Relaxed structures: In0.3125Ga0.6875As0.25Sb0.75/In0.125Al0.875As0.1875Sb0.8125 on GaSb(001)

Each layer is strained to the substrate's lattice, and an alloy is one quasirandom cell.

A superlattice of the two layers (Al20As11Ga15In13Sb37), relaxed in r2SCAN:
96
Lattice="8.6394 0 0 0 8.6394 0 0 0 36.8038" pbc="T T T"
Ga 8.572 4.323 0.575
In 8.593 8.626 0.699
Ga 4.379 4.338 0.779
Ga 4.358 8.61 0.814
Sb 2.105 4.336 2.075
As 2.236 8.622 2.086
As 6.395 8.553 2.241
Sb 6.528 4.403 2.287
In 2.181 2.065 3.669
In 2.147 6.577 3.716
In 6.46 2.031 3.789
Ga 6.469 6.622 3.786
Sb 0.045 2.011 5.415
Sb 4.365 6.526 5.399
Sb 8.57 6.635 5.39
Sb 4.276 2.132 5.485
Ga 4.32 4.348 6.896
In 8.627 4.316 6.932
Ga 4.229 8.629 7.016
Ga 0.104 0.012 7.081
As 2.192 0.012 8.473
Sb 6.461 0.02 8.468
Sb 2.271 4.322 8.524
Sb 6.356 4.292 8.54
Ga 2.195 6.607 9.883
Ga 2.277 2.049 9.974
Ga 6.447 6.506 9.957
Ga 6.339 2.121 10.055
Sb 8.634 2.176 11.402
Sb 0.021 6.459 11.375
As 4.305 2.068 11.49
Sb 4.299 6.544 11.457
Ga 4.301 4.224 12.756
Ga 0.009 4.326 12.892
Ga 4.322 0.056 13.03
In 8.621 8.624 13.129
Sb 2.209 4.295 14.33
Sb 6.42 4.391 14.332
As 2.288 0.025 14.459
As 6.341 8.563 14.513
Ga 6.38 6.531 15.939
In 2.24 2.104 16.044
In 6.417 2.113 15.961
In 2.251 6.537 15.986
Sb 8.532 6.423 17.468
Sb 8.617 2.214 17.614
Sb 4.423 6.488 17.737
Sb 4.369 2.151 17.827
Al 8.592 4.354 19.134
In 8.591 8.595 19.194
Al 4.368 4.336 19.312
Al 4.378 8.625 19.331
Sb 2.099 4.274 20.703
Sb 2.195 0.063 20.811
Sb 6.549 4.344 20.848
Sb 6.458 8.627 20.961
Al 2.035 2.192 22.363
Al 6.605 2.19 22.417
In 2.081 6.458 22.429
Al 6.592 6.459 22.471
As 0.012 2.172 23.845
Sb 4.307 2.183 23.804
Sb 4.406 6.47 23.981
As 8.563 6.479 23.953
Al 8.628 0.021 25.221
Al 8.628 4.309 25.23
Al 4.325 0.063 25.406
Al 4.325 4.267 25.419
Sb 2.111 4.296 26.846
Sb 2.102 0.03 26.856
Sb 6.535 0.043 26.872
Sb 6.524 4.283 26.863
Al 2.049 2.173 28.443
Al 2.159 6.474 28.354
Al 6.483 6.474 28.358
Al 6.595 2.172 28.452
As 8.637 2.246 29.834
Sb 4.33 2.149 29.891
Sb 0.005 6.389 29.867
Sb 4.317 6.485 29.932
In 8.635 0.102 31.362
Al 8.632 4.189 31.354
Al 4.337 0.023 31.488
Al 4.335 4.29 31.458
Sb 2.129 4.187 32.925
Sb 2.201 0.121 33.035
Sb 6.519 4.285 32.975
Sb 6.454 0.012 33.077
In 2.065 6.443 34.546
Al 6.584 6.444 34.539
Al 6.567 2.176 34.595
Al 2.077 2.19 34.666
As 8.607 2.231 36.002
As 8.533 6.397 36.022
Sb 4.358 2.159 36.107
Sb 4.413 6.473 36.069
